Relaxed structures: P63/mmc LiO(11-20) on R3c LiTaO3(11-20)

1 cell of LiO(11-20) on 1 of LiTaO3(11-20), with [1-100] along [1-10-1]; the film is strained by +4.7% and −4.5% in the plane and −0.2% along its normal. The learned potential PET-MAD placed the film on the substrate, for up to three pairs of terminations. DFT then relaxed up to 6 Å on each side of the interface, with the rest of the substrate held and the rest of the film rigid, and the same atoms of each slab alone.

The strained slab of P63/mmc LiO(11-20) alone (44 Li and 44 O atoms), relaxed in r2SCAN+rVV10:
88
Lattice="5.4536 0 0 0.6605 7.4462 0 0 0 28.8" pbc="T T F"
Li 5.147 1.48 6.623
Li 1.099 4.899 6.621
O 1.286 0.617 6.71
O 1.424 2.137 6.728
O 4.823 4.245 6.728
O 4.962 5.765 6.711
Li 3.454 6.914 6.822
Li 3.123 3.191 6.901
O 3.911 0.577 8.129
O 2.336 5.804 8.131
Li 0.727 6.913 8.069
O 4.053 2.088 8.157
Li 0.395 3.19 8.225
O 2.192 4.293 8.156
Li 2.12 1.319 8.253
Li 4.126 5.062 8.253
Li 4.814 1.31 9.743
Li 1.429 5.071 9.742
O 1.125 0.571 9.781
O 1.214 2.095 9.782
Li 3.121 3.19 9.774
O 5.03 4.286 9.782
O 5.12 5.81 9.782
Li 3.451 6.912 9.814
O 3.813 0.571 11.306
Li 2.042 1.328 11.304
O 3.896 2.084 11.303
Li 0.394 3.191 11.305
O 2.344 4.296 11.304
Li 4.199 5.052 11.304
O 2.43 5.81 11.305
Li 0.725 6.912 11.305
O 1.086 0.571 12.854
Li 4.769 1.328 12.852
O 1.169 2.084 12.851
Li 3.121 3.191 12.852
O 5.071 4.296 12.851
Li 1.472 5.052 12.852
O 5.157 5.81 12.853
Li 3.452 6.912 12.852
O 3.813 0.571 14.402
Li 2.042 1.328 14.4
O 3.896 2.084 14.399
Li 0.394 3.191 14.4
O 2.344 4.296 14.399
Li 4.199 5.052 14.4
O 2.43 5.81 14.4
Li 0.725 6.912 14.4
O 1.086 0.571 15.949
Li 4.769 1.328 15.948
O 1.169 2.084 15.947
Li 3.121 3.191 15.948
O 5.071 4.296 15.947
Li 1.472 5.052 15.948
O 5.157 5.81 15.948
Li 3.452 6.912 15.948
O 3.813 0.571 17.497
Li 2.042 1.328 17.496
O 3.896 2.084 17.494
Li 0.394 3.191 17.496
O 2.344 4.296 17.495
Li 4.199 5.052 17.496
O 2.43 5.81 17.496
Li 0.725 6.912 17.496
O 1.123 0.57 19.023
Li 4.812 1.313 19.044
O 1.213 2.092 19.016
Li 3.119 3.191 19.004
O 5.032 4.289 19.014
Li 1.431 5.065 19.044
O 5.125 5.811 19.021
Li 3.45 6.912 18.958
Li 2.129 1.317 20.537
Li 0.392 3.193 20.55
Li 4.12 5.066 20.535
O 4.05 2.087 20.625
O 2.196 4.294 20.625
O 3.917 0.579 20.664
O 2.338 5.802 20.659
Li 0.729 6.912 20.685
Li 3.123 3.191 21.882
Li 3.456 6.914 21.969
O 1.3 0.616 22.088
Li 5.157 1.47 22.143
O 1.437 2.132 22.064
O 4.813 4.25 22.055
Li 1.093 4.905 22.146
O 4.957 5.767 22.089

The interface (60 Li, 92 O and 16 Ta atoms), relaxed in r2SCAN+rVV10:
168
Lattice="5.4536 0 0 0.6605 7.4462 0 0 0 50.4" pbc="T T F"
O 1.728 5.272 6.641
O 1.399 1.202 7.133
O 5.033 3.453 7.355
Ta 5.878 5.208 7.812
O 5.327 7.134 7.948
Ta 5.378 1.623 8.019
Li 2.701 0.148 8.051
Li 3.122 3.708 8.09
O 3.399 1.908 8.941
O 1.566 4.666 9.184
O 4.299 4.86 9.497
O 0.656 1.926 9.709
O 2.744 7.153 9.946
Ta 2.565 1.626 10.603
Li 5.759 3.82 10.566
Ta 2.895 5.355 10.609
Li 0.15 0.046 10.786
O 2.548 3.41 11.256
O 1.032 5.703 11.547
O 4.054 0.999 11.604
O 1.311 1.03 12.171
O 3.772 5.703 12.261
O 5.239 3.431 12.526
Li 2.76 0.021 13.18
Ta 5.257 1.629 13.18
Li 3.09 3.744 13.18
Ta 5.587 5.352 13.18
O 5.569 7.154 13.833
O 3.444 1.983 14.088
O 1.66 4.754 14.174
O 4.387 4.754 14.742
O 0.717 1.983 14.827
O 2.842 7.154 15.083
Li 0.033 0.021 15.736
Ta 2.53 1.629 15.736
Li 0.363 3.744 15.736
Ta 2.86 5.352 15.736
O 2.512 3.431 16.389
O 1.047 5.706 16.645
O 4.056 1.031 16.73
O 1.33 1.031 17.298
O 3.774 5.706 17.384
O 5.239 3.431 17.639
Li 2.76 0.021 18.292
Ta 5.257 1.629 18.292
Li 3.09 3.744 18.292
Ta 5.587 5.352 18.292
O 5.569 7.154 18.946
O 3.444 1.983 19.201
O 1.66 4.754 19.287
O 0.717 1.983 19.94
O 4.387 4.754 19.854
O 2.842 7.154 20.195
Li 0.033 0.021 20.849
Ta 2.53 1.629 20.849
Li 0.363 3.744 20.849
Ta 2.86 5.352 20.849
O 2.512 3.431 21.502
O 1.056 5.732 21.709
O 4.048 1.038 21.845
O 1.318 1.162 22.452
O 3.801 5.737 22.503
O 5.3 3.438 22.803
Ta 5.587 5.362 23.332
Li 2.664 0.088 23.38
Li 2.201 3.057 23.385
Ta 5.134 1.637 23.495
O 5.634 7.137 24.026
O 1.765 4.733 24.199
O 3.37 1.839 24.339
O 0.609 1.935 25.158
O 4.82 4.883 25.198
O 2.764 7.111 25.175
Ta 3.032 5.238 25.583
Li 5.392 0.046 25.938
Ta 2.445 1.47 26.117
O 2.648 3.392 26.287
Li 0.389 3.609 26.347
O 3.973 0.866 26.935
O 2.87 5.592 27.353
O 1.35 0.489 27.672
O 1.45 1.951 27.98
Li 3.462 3.796 28.08
Li 3.878 6.901 28.172
Li 5.077 1.279 28.309
O 5.357 4.278 28.294
Li 1.595 5.196 28.507
O 5.366 5.778 28.528
Li 2.368 1.417 29.722
O 4.087 0.574 29.847
O 4.194 2.096 29.813
Li 0.577 3.257 29.853
O 2.572 4.296 29.889
Li 4.358 5.078 29.921
Li 0.835 6.785 30.026
O 2.584 5.813 30.058
O 1.329 0.58 31.322
O 1.431 2.096 31.336
Li 5.008 1.339 31.401
Li 3.34 3.18 31.389
O 5.296 4.291 31.426
Li 3.636 6.9 31.418
Li 1.666 5.008 31.479
O 5.35 5.81 31.501
O 4.031 0.559 32.974
Li 2.261 1.316 32.973
O 4.114 2.073 32.972
Li 0.612 3.18 32.973
O 2.562 4.284 32.972
Li 4.417 5.041 32.973
O 2.648 5.799 32.974
Li 0.943 6.9 32.973
O 1.304 0.559 34.522
Li 4.987 1.316 34.521
O 1.387 2.073 34.52
Li 3.339 3.18 34.521
O 5.289 4.284 34.52
Li 1.69 5.041 34.521
O 5.375 5.799 34.521
Li 3.67 6.9 34.521
O 4.031 0.559 36.07
Li 2.261 1.316 36.069
O 4.114 2.073 36.067
Li 0.612 3.18 36.069
O 2.562 4.284 36.068
Li 4.417 5.041 36.069
O 2.648 5.799 36.069
Li 0.943 6.9 36.069
O 1.304 0.559 37.618
Li 4.987 1.316 37.616
O 1.387 2.073 37.615
Li 3.339 3.18 37.617
O 5.289 4.284 37.615
Li 1.69 5.041 37.616
O 5.375 5.799 37.617
Li 3.67 6.9 37.617
O 4.031 0.559 39.166
Li 2.261 1.316 39.164
O 4.114 2.073 39.163
Li 0.612 3.18 39.164
O 2.562 4.284 39.163
Li 4.417 5.041 39.164
O 2.648 5.799 39.165
Li 0.943 6.9 39.164
Li 3.669 6.9 40.627
O 1.341 0.558 40.691
Li 5.03 1.302 40.712
O 1.431 2.08 40.685
Li 3.337 3.18 40.672
O 5.25 4.277 40.682
Li 1.649 5.053 40.712
O 5.343 5.8 40.69
Li 2.347 1.305 42.206
Li 0.61 3.182 42.218
Li 4.338 5.054 42.203
O 4.135 0.568 42.333
O 4.268 2.076 42.294
O 2.414 4.283 42.293
O 2.556 5.791 42.327
Li 0.947 6.9 42.354
Li 3.341 3.18 43.551
Li 3.674 6.902 43.637
O 1.655 2.121 43.733
O 5.032 4.239 43.723
O 1.518 0.604 43.756
Li 5.375 1.458 43.811
Li 1.311 4.893 43.815
O 5.176 5.756 43.758
